Relaxed structures: P63/mmc Ti(0001) on Pmn21 Cu2MgSiSe4(010)

14 cells of Ti(0001) on 2 of Cu2MgSiSe4(010), with [5-4-10] along [100]; the film is strained by +2.1% and −3.3% in the plane and +0.1% along its normal. The learned potential PET-MAD placed the film on the substrate, for up to three pairs of terminations. DFT then relaxed up to 6 Å on each side of the interface, with the rest of the substrate held and the rest of the film rigid, and the same atoms of each slab alone.

The interface (Cu32Mg16Se64Si16Ti70), relaxed in r2SCAN+rVV10:
198
Lattice="0 7.916 0 -12.9898 0 0 0 0 50.4" pbc="T T F"
Se -12.236 1.826 7.072
Se -5.741 1.826 7.072
Se -12.236 6.089 7.073
Se -5.741 6.089 7.073
Cu -10.071 1.979 7.891
Cu -3.576 1.979 7.891
Cu -10.074 5.93 7.895
Cu -3.579 5.93 7.895
Se -8.787 7.913 8.04
Se -2.292 7.913 8.04
Si -12.964 0 8.232
Si -6.469 0 8.232
Mg -12.835 3.958 8.41
Mg -6.34 3.958 8.41
Se -8.974 3.956 8.517
Se -2.479 3.956 8.517
Se -12.277 0.002 10.44
Se -5.782 0.002 10.44
Mg -9.687 7.915 10.466
Mg -3.192 7.915 10.466
Si -9.695 3.958 10.69
Si -3.2 3.958 10.69
Se -11.981 3.958 10.822
Se -5.486 3.958 10.822
Cu -6.499 1.954 11.638
Cu -0.004 1.954 11.638
Cu -6.499 5.962 11.638
Cu -0.004 5.962 11.638
Se -8.885 2.12 11.775
Se -2.39 2.12 11.775
Se -8.885 5.796 11.775
Se -2.39 5.796 11.775
Se -12.132 1.838 13.909
Se -5.637 1.838 13.909
Se -12.132 6.078 13.909
Se -5.637 6.078 13.909
Cu -9.746 2.004 14.046
Cu -3.251 2.004 14.046
Cu -9.746 5.912 14.046
Cu -3.251 5.912 14.046
Se -8.732 0 14.897
Se -2.237 0 14.897
Si -12.933 0 15.027
Si -6.438 0 15.027
Mg -12.912 3.958 15.18
Se -8.998 3.958 15.234
Mg -6.417 3.958 15.18
Se -2.503 3.958 15.234
Se -12.245 0 17.212
Se -5.75 0 17.212
Mg -9.665 0 17.267
Mg -3.17 0 17.267
Si -9.686 3.958 17.419
Si -3.191 3.958 17.419
Se -11.98 3.958 17.55
Se -5.485 3.958 17.55
Cu -6.499 1.954 18.4
Cu -0.004 1.954 18.4
Cu -6.499 5.962 18.4
Cu -0.004 5.962 18.4
Se -8.885 2.12 18.537
Se -2.39 2.12 18.537
Se -8.885 5.796 18.537
Se -2.39 5.796 18.537
Se -12.132 1.838 20.672
Se -5.637 1.838 20.672
Se -12.132 6.078 20.672
Se -5.637 6.078 20.672
Cu -9.746 2.004 20.808
Cu -3.251 2.004 20.808
Cu -9.746 5.912 20.808
Cu -3.251 5.912 20.808
Se -8.732 0 21.659
Se -2.237 0 21.659
Si -12.933 0 21.79
Si -6.438 0 21.79
Mg -12.912 3.958 21.942
Mg -6.417 3.958 21.942
Se -8.998 3.958 21.997
Se -2.503 3.958 21.997
Se -12.245 0 23.974
Mg -9.665 0 24.029
Se -5.75 0 23.974
Mg -3.17 0 24.029
Si -9.686 3.958 24.182
Si -3.191 3.958 24.182
Se -11.98 3.958 24.312
Se -5.485 3.958 24.312
Cu -6.499 1.954 25.163
Cu -0.004 1.954 25.163
Cu -6.499 5.962 25.163
Cu -0.004 5.962 25.163
Se -8.885 2.12 25.3
Se -2.39 2.12 25.3
Se -8.885 5.796 25.3
Se -2.39 5.796 25.3
Se -5.656 1.831 27.399
Se -12.145 1.852 27.397
Se -12.088 6.045 27.436
Se -5.614 6.042 27.415
Cu -9.72 1.99 27.604
Cu -3.25 2.106 27.624
Cu -9.594 5.81 27.619
Cu -3.166 5.83 27.585
Mg -0.628 3.964 27.746
Mg -6.741 3.939 28.428
Si -6.532 7.885 28.449
Si -0.017 7.906 28.444
Se -2.281 0.033 28.526
Se -8.777 7.896 28.605
Se -9.14 3.881 28.982
Se -2.719 3.979 29.065
Mg -3.378 6.213 30.328
Se -11.759 0.135 30.375
Se -5.404 0.107 30.446
Mg -10.161 5.795 30.358
Se -6.493 3.415 32.167
Si -11.371 3.989 32.228
Se -0.529 5.043 32.222
Cu -6.003 6.497 32.228
Cu -6.73 0.949 32.273
Cu -11.902 1.65 32.276
Se -9.394 1.834 32.422
Se -8.551 6.522 32.385
Cu -12.225 7.068 32.449
Si -4.427 4.772 32.47
Se -2.459 7.541 32.52
Se -2.909 2.741 32.626
Ti -5.163 1.958 34.079
Ti -0.659 3.314 34.131
Ti -10.021 7.888 34.196
Ti -7.901 2.277 34.339
Ti -9.079 5.013 34.283
Ti -4.294 6.774 34.338
Ti -10.867 2.713 34.432
Ti -6.152 4.67 34.437
Ti -11.795 5.521 34.448
Ti -1.536 6.117 34.363
Ti -7.116 7.404 34.42
Ti -12.773 0.522 34.495
Ti -2.583 1.099 34.522
Ti -3.448 4.092 34.755
Ti -5.473 0.236 36.472
Ti -8.383 0.698 36.563
Ti -11.073 1.127 36.635
Ti -0.895 1.852 36.602
Ti -6.38 2.935 36.577
Ti -9.227 3.524 36.574
Ti -12.046 3.935 36.609
Ti -7.452 5.735 36.629
Ti -10.126 6.345 36.557
Ti -2.723 7.297 36.642
Ti -3.722 2.296 36.719
Ti -1.671 4.593 36.66
Ti -12.982 6.868 36.675
Ti -4.704 5.329 36.759
Ti -12.707 0.554 38.969
Ti -2.501 1.119 38.969
Ti -5.285 1.685 38.969
Ti -8.068 2.25 38.969
Ti -10.852 2.815 38.969
Ti -0.645 3.381 38.969
Ti -3.429 3.946 38.969
Ti -6.213 4.512 38.969
Ti -8.996 5.077 38.969
Ti -11.78 5.643 38.969
Ti -1.573 6.208 38.969
Ti -4.357 6.773 38.969
Ti -7.14 7.339 38.969
Ti -9.924 7.904 38.969
Ti -5.54 0.114 41.327
Ti -8.324 0.679 41.327
Ti -11.107 1.244 41.327
Ti -0.901 1.81 41.327
Ti -3.685 2.375 41.327
Ti -6.468 2.941 41.327
Ti -9.252 3.506 41.327
Ti -12.035 4.072 41.327
Ti -1.829 4.637 41.327
Ti -4.612 5.202 41.327
Ti -7.396 5.768 41.327
Ti -10.18 6.333 41.327
Ti -12.963 6.899 41.327
Ti -2.757 7.464 41.327
Ti -9.907 0.025 43.505
Ti -12.69 0.59 43.505
Ti -2.484 1.155 43.505
Ti -5.268 1.721 43.505
Ti -8.051 2.286 43.505
Ti -10.835 2.852 43.505
Ti -0.628 3.417 43.505
Ti -3.412 3.983 43.505
Ti -6.195 4.548 43.505
Ti -8.979 5.114 43.505
Ti -11.762 5.679 43.505
Ti -1.556 6.244 43.505
Ti -4.34 6.81 43.505
Ti -7.123 7.375 43.505

The strained slab of P63/mmc Ti(0001) alone (Ti70), relaxed in r2SCAN+rVV10:
70
Lattice="0 7.916 0 -12.9898 0 0 0 0 22.4" pbc="T T F"
Ti -10.013 0.034 6.66
Ti -12.797 0.6 6.667
Ti -2.589 1.166 6.66
Ti -5.374 1.731 6.659
Ti -8.157 2.294 6.666
Ti -10.94 2.862 6.66
Ti -0.735 3.428 6.662
Ti -3.518 3.992 6.665
Ti -6.301 4.559 6.659
Ti -9.085 5.123 6.665
Ti -11.868 5.689 6.662
Ti -1.662 6.255 6.659
Ti -4.446 6.821 6.665
Ti -7.229 7.385 6.662
Ti -5.616 0.142 8.832
Ti -8.398 0.699 8.834
Ti -11.179 1.27 8.831
Ti -0.977 1.836 8.832
Ti -3.759 2.397 8.832
Ti -6.54 2.967 8.831
Ti -9.328 3.53 8.833
Ti -12.108 4.095 8.832
Ti -1.903 4.664 8.832
Ti -4.689 5.226 8.833
Ti -7.468 5.791 8.831
Ti -10.254 6.359 8.832
Ti -0.048 6.921 8.833
Ti -2.828 7.49 8.831
Ti -12.794 0.563 11.203
Ti -2.587 1.129 11.203
Ti -5.371 1.694 11.203
Ti -8.155 2.26 11.203
Ti -10.938 2.825 11.203
Ti -0.732 3.391 11.203
Ti -3.515 3.956 11.203
Ti -6.299 4.521 11.203
Ti -9.082 5.087 11.203
Ti -11.866 5.652 11.203
Ti -1.66 6.218 11.203
Ti -4.443 6.783 11.203
Ti -7.227 7.349 11.203
Ti -10.01 7.914 11.203
Ti -5.626 0.123 13.56
Ti -8.41 0.689 13.56
Ti -11.194 1.254 13.56
Ti -0.987 1.82 13.56
Ti -3.771 2.385 13.56
Ti -6.554 2.95 13.56
Ti -9.338 3.516 13.56
Ti -12.121 4.081 13.56
Ti -1.915 4.647 13.56
Ti -4.699 5.212 13.56
Ti -7.482 5.778 13.56
Ti -10.266 6.343 13.56
Ti -0.059 6.909 13.56
Ti -2.843 7.474 13.56
Ti -9.993 0.034 15.738
Ti -12.777 0.6 15.738
Ti -2.57 1.165 15.738
Ti -5.354 1.731 15.738
Ti -8.137 2.296 15.738
Ti -10.921 2.861 15.738
Ti -0.715 3.427 15.738
Ti -3.498 3.992 15.738
Ti -6.282 4.558 15.738
Ti -9.065 5.123 15.738
Ti -11.849 5.689 15.738
Ti -1.642 6.254 15.738
Ti -4.426 6.82 15.738
Ti -7.209 7.385 15.738
